Relaxed structures: P-6m2 LiPd(10-10) on Pm-3m LaAlO3(110)

9 cells of LiPd(10-10) on 5 of LaAlO3(110), with [1-211] along [1-1-2]; the film is strained by +2.2% and −3.8% in the plane and +1.5% along its normal. The learned potential PET-MAD placed the film on the substrate, for up to three pairs of terminations. DFT then relaxed up to 6 Å on each side of the interface, with the rest of the substrate held and the rest of the film rigid, and the same atoms of each slab alone.

The interface (35 Al, 35 La, 45 Li, 105 O and 45 Pd atoms), relaxed in r2SCAN+rVV10:
265
Lattice="-7.5497 5.3384 0 -3.7748 -10.6769 0 0 0 44.8" pbc="T T F"
O -9.436 -6.353 7.257
O -5.662 -6.353 7.257
O -9.436 -1.015 7.257
O -5.662 -1.015 7.257
O -1.887 -1.015 7.257
O -3.774 -8.148 8.158
La -7.549 -5.402 8.222
La -3.774 -5.402 8.222
O -7.549 -2.81 8.158
O -3.774 -2.81 8.158
La -7.549 -0.063 8.222
La -3.774 -0.063 8.222
O -7.549 2.529 8.158
O -3.774 2.529 8.158
La -7.549 5.275 8.222
Al -5.661 -7.852 8.331
Al -9.435 -2.514 8.331
Al -5.661 -2.514 8.331
Al -1.886 -2.514 8.331
Al -5.661 2.825 8.331
O -9.435 -4.06 9.466
O -5.661 -4.06 9.466
O -1.886 -4.06 9.466
O -5.661 1.278 9.466
O -1.886 1.278 9.466
O -5.662 -6.782 9.783
O -9.437 -1.443 9.783
O -5.662 -1.443 9.783
O -1.887 -1.443 9.783
O -5.662 3.895 9.783
O -3.775 -10.658 10.942
Al -9.436 -5.335 10.941
O -7.549 -5.319 10.942
Al -5.661 -5.335 10.941
O -3.775 -5.319 10.942
Al -1.887 -5.335 10.941
O -7.549 0.019 10.942
Al -5.661 0.004 10.941
O -3.775 0.019 10.942
Al -1.887 0.004 10.941
La -3.777 -8.03 10.967
La -7.551 -2.691 10.967
La -3.777 -2.691 10.967
La -7.551 2.647 10.967
La -3.777 2.647 10.967
O -5.662 -9.297 12.235
O -9.436 -3.958 12.235
O -5.662 -3.958 12.235
O -1.887 -3.958 12.235
O -5.662 1.38 12.235
O -9.435 -6.613 12.35
O -5.66 -6.613 12.35
O -9.435 -1.274 12.35
O -5.66 -1.274 12.35
O -1.885 -1.274 12.35
Al -5.662 -8.008 13.617
O -3.775 -8.008 13.617
La -7.55 -5.338 13.617
La -3.775 -5.338 13.617
Al -9.437 -2.669 13.617
O -7.55 -2.669 13.617
Al -5.662 -2.669 13.617
O -3.775 -2.669 13.617
Al -1.887 -2.669 13.617
La -7.55 0 13.617
La -3.775 0 13.617
La 0 0 13.617
O -7.55 2.669 13.617
Al -5.662 2.669 13.617
O -3.775 2.669 13.617
O -5.662 -6.673 14.952
O -9.437 -4.004 14.952
O -5.662 -4.004 14.952
O -1.887 -4.004 14.952
O -9.437 -1.335 14.952
O -5.662 -1.335 14.952
O -1.887 -1.335 14.952
O -5.662 1.335 14.952
O -1.887 1.335 14.952
O -5.662 4.004 14.952
La -3.775 -8.008 16.287
Al -9.437 -5.338 16.287
O -7.55 -5.338 16.287
Al -5.662 -5.338 16.287
O -3.775 -5.338 16.287
Al -1.887 -5.338 16.287
La -7.55 -2.669 16.287
La -3.775 -2.669 16.287
O -7.55 0 16.287
Al -5.662 0 16.287
O -3.775 0 16.287
Al -1.887 0 16.287
O 0 0 16.287
La -7.55 2.669 16.287
La -3.775 2.669 16.287
O -5.662 -6.673 17.621
O -9.437 -4.004 17.621
O -5.662 -4.004 17.621
O -1.887 -4.004 17.621
O -9.437 -1.335 17.621
O -5.662 -1.335 17.621
O -1.887 -1.335 17.621
O -5.662 1.335 17.621
O -1.887 1.335 17.621
O -5.662 4.004 17.621
Al -5.662 -8.008 18.956
O -3.775 -8.008 18.956
La -7.55 -5.338 18.956
La -3.775 -5.338 18.956
Al -9.437 -2.669 18.956
O -7.55 -2.669 18.956
Al -5.662 -2.669 18.956
O -3.775 -2.669 18.956
Al -1.887 -2.669 18.956
La -7.55 0 18.956
La -3.775 0 18.956
La 0 0 18.956
O -7.55 2.669 18.956
Al -5.662 2.669 18.956
O -3.775 2.669 18.956
O -5.66 -6.619 20.232
O -9.427 -1.253 20.2
O -1.893 -1.269 20.228
O -9.433 -6.63 20.253
O -5.647 -3.963 20.343
O -5.672 -1.293 20.252
O -5.649 1.375 20.339
O -5.668 -9.289 20.37
O -9.447 -3.947 20.356
O -1.902 -3.934 20.375
La -3.78 -8.022 21.613
Al -9.452 -5.35 21.642
Al -5.65 -5.353 21.624
O -7.553 -5.295 21.609
La -7.542 -2.665 21.573
La -3.772 -2.682 21.627
Al -9.436 -0.006 21.638
Al -5.665 0.004 21.637
O -3.779 0.005 21.643
O -0.001 0 21.627
O -7.548 0.058 21.623
La -3.789 2.633 21.616
La -7.549 2.664 21.641
O -3.774 -5.34 21.652
Al -1.887 -0.022 21.655
O -9.386 -1.494 22.721
O -5.727 -6.792 22.813
O -1.883 -1.479 22.811
O -5.715 -1.4 22.853
O -5.613 3.902 22.868
O -9.458 -4.134 23.137
O -5.661 -4.103 23.115
O -5.646 1.269 23.109
O -1.881 -4.133 23.174
O -1.886 1.2 23.169
O -3.756 -8.047 24.22
Al -5.63 -7.932 24.221
La -7.537 -5.345 24.214
O -3.815 -2.737 24.239
Al -9.432 -2.573 24.152
Al -5.693 -2.574 24.218
O -7.568 -2.827 24.293
Al -1.917 -2.58 24.269
O -7.542 2.617 24.308
Al -5.656 2.743 24.298
La -7.508 0.015 24.376
La -3.813 -0.045 24.414
O -3.743 2.543 24.404
La -7.565 5.278 24.447
La -3.755 -5.33 24.459
O -9.398 -1.109 25.203
O -5.659 -6.508 25.387
O -1.942 -1.145 25.392
O -9.289 -6.463 25.459
O -5.74 -1.275 25.474
Li -7.729 -7.617 26.305
Pd -2.838 -3.794 27.004
Pd -7.845 -3.184 26.993
Pd -5.326 1.05 27.028
Pd -5.204 -7.909 27.114
Pd -6.414 -5.462 27.133
Li -8.993 -5.338 27.15
Pd -3.971 -10.237 27.214
Li -1.567 -1.612 27.166
Pd -4.091 -1.387 27.151
Pd -9.118 -0.776 27.207
Pd -6.503 3.362 27.248
Li -6.521 -1.107 27.261
Li -10.259 -2.922 27.743
Li -5.323 -3.402 27.757
Li -2.838 0.794 27.783
Li -7.892 1.347 27.765
Li -4.019 -5.821 27.935
Pd -7.218 -4.347 29.375
Pd -3.412 -2.585 29.441
Pd -4.71 -9.076 29.478
Pd -5.935 -6.72 29.485
Pd -2.182 -4.944 29.48
Pd -8.461 -2.006 29.452
Pd -4.717 -0.202 29.457
Pd -6.037 2.104 29.482
Pd -7.298 4.507 29.514
Li -8.507 -6.476 29.803
Li -9.719 -4.143 30.151
Li -5.959 -2.273 30.17
Li -2.215 -0.503 30.153
Li -7.231 0.048 30.152
Li -3.496 1.906 30.182
Li -8.509 2.467 30.204
Li -3.421 -7.053 30.265
Li -4.73 -4.627 30.263
Pd -4.099 -10.291 31.841
Pd -5.356 -7.92 31.838
Pd -6.637 -5.548 31.794
Pd -2.84 -3.781 31.839
Pd -7.862 -3.185 31.811
Pd -4.087 -1.408 31.812
Pd -9.112 -0.81 31.817
Pd -5.352 0.96 31.833
Pd -6.604 3.337 31.827
Li -7.87 -7.632 32.685
Li -4.095 -5.852 32.685
Li -9.128 -5.259 32.685
Li -5.353 -3.48 32.685
Li -10.386 -2.887 32.685
Li -1.579 -1.7 32.685
Li -6.612 -1.107 32.685
Li -2.837 0.672 32.685
Li -7.87 1.266 32.685
Pd -4.721 -9.114 34.218
Pd -5.979 -6.742 34.218
Pd -2.204 -4.962 34.218
Pd -7.237 -4.369 34.218
Pd -3.463 -2.59 34.218
Pd -8.496 -1.996 34.218
Pd -4.721 -0.217 34.218
Pd -5.979 2.156 34.218
Pd -7.237 4.528 34.218
Li -3.461 -7.036 35.126
Li -8.494 -6.443 35.126
Li -4.72 -4.663 35.126
Li -9.753 -4.07 35.126
Li -5.978 -2.291 35.126
Li -2.203 -0.511 35.126
Li -7.236 0.082 35.126
Li -3.461 1.861 35.126
Li -8.494 2.454 35.126
Pd -4.089 -10.302 36.613
Pd -5.348 -7.929 36.613
Pd -6.606 -5.556 36.613
Pd -2.831 -3.777 36.613
Pd -7.864 -3.184 36.613
Pd -4.089 -1.404 36.613
Pd -9.122 -0.811 36.613
Pd -5.348 0.968 36.613
Pd -6.606 3.341 36.613
Li -7.865 -7.634 37.612
Li -4.09 -5.855 37.612
Li -9.124 -5.261 37.612
Li -5.349 -3.482 37.612
Li -10.382 -2.889 37.612
Li -1.574 -1.702 37.612
Li -6.607 -1.109 37.612
Li -2.832 0.67 37.612
Li -7.865 1.263 37.612

The strained slab of P-6m2 LiPd(10-10) alone (45 Li and 45 Pd atoms), relaxed in r2SCAN+rVV10:
90
Lattice="-7.5497 5.3384 0 -3.7748 -10.6769 0 0 0 24" pbc="T T F"
Pd -4.089 -10.294 6.757
Pd -5.349 -7.922 6.757
Pd -6.607 -5.549 6.757
Pd -2.831 -3.769 6.758
Pd -7.866 -3.177 6.757
Pd -4.09 -1.397 6.758
Pd -9.124 -0.804 6.757
Pd -5.349 0.975 6.758
Pd -6.607 3.348 6.757
Li -7.866 -7.627 7.224
Li -4.09 -5.847 7.227
Li -9.124 -5.254 7.232
Li -5.349 -3.474 7.227
Li -10.382 -2.882 7.231
Li -1.574 -1.694 7.226
Li -6.609 -1.102 7.226
Li -2.832 0.678 7.231
Li -7.866 1.272 7.234
Pd -4.723 -9.111 9.084
Pd -5.982 -6.738 9.083
Pd -2.206 -4.959 9.084
Pd -7.24 -4.365 9.083
Pd -3.465 -2.586 9.084
Pd -8.498 -1.993 9.083
Pd -4.724 -0.214 9.084
Pd -5.981 2.16 9.084
Pd -7.239 4.532 9.084
Li -3.467 -7.035 9.8
Li -8.498 -6.444 9.799
Li -4.725 -4.663 9.797
Li -9.758 -4.07 9.802
Li -5.983 -2.291 9.798
Li -2.208 -0.511 9.799
Li -7.24 0.082 9.8
Li -3.466 1.861 9.799
Li -8.499 2.456 9.799
Pd -4.096 -10.299 11.439
Pd -5.354 -7.926 11.439
Pd -6.612 -5.553 11.439
Pd -2.837 -3.774 11.439
Pd -7.87 -3.181 11.439
Pd -4.096 -1.401 11.439
Pd -9.129 -0.808 11.439
Pd -5.354 0.972 11.439
Pd -6.612 3.344 11.439
Li -7.871 -7.63 12.301
Li -4.096 -5.85 12.301
Li -9.13 -5.257 12.301
Li -5.355 -3.478 12.301
Li -10.388 -2.885 12.301
Li -1.58 -1.698 12.301
Li -6.613 -1.105 12.301
Li -2.838 0.674 12.301
Li -7.871 1.267 12.301
Pd -4.722 -9.113 13.834
Pd -5.981 -6.74 13.834
Pd -2.206 -4.96 13.834
Pd -7.239 -4.367 13.834
Pd -3.464 -2.588 13.834
Pd -8.497 -1.995 13.834
Pd -4.722 -0.215 13.834
Pd -5.981 2.158 13.834
Pd -7.239 4.53 13.834
Li -3.463 -7.034 14.742
Li -8.496 -6.441 14.742
Li -4.721 -4.661 14.742
Li -9.754 -4.068 14.742
Li -5.979 -2.289 14.742
Li -2.204 -0.509 14.742
Li -7.238 0.084 14.742
Li -3.463 1.863 14.742
Li -8.496 2.456 14.742
Pd -4.091 -10.3 16.23
Pd -5.349 -7.927 16.23
Pd -6.607 -5.554 16.23
Pd -2.832 -3.775 16.23
Pd -7.865 -3.182 16.23
Pd -4.091 -1.402 16.23
Pd -9.124 -0.809 16.23
Pd -5.349 0.97 16.23
Pd -6.607 3.343 16.23
Li -7.867 -7.632 17.228
Li -4.092 -5.853 17.228
Li -9.125 -5.26 17.228
Li -5.35 -3.48 17.228
Li -10.383 -2.887 17.228
Li -1.575 -1.7 17.228
Li -6.609 -1.107 17.228
Li -2.834 0.672 17.228
Li -7.867 1.265 17.228
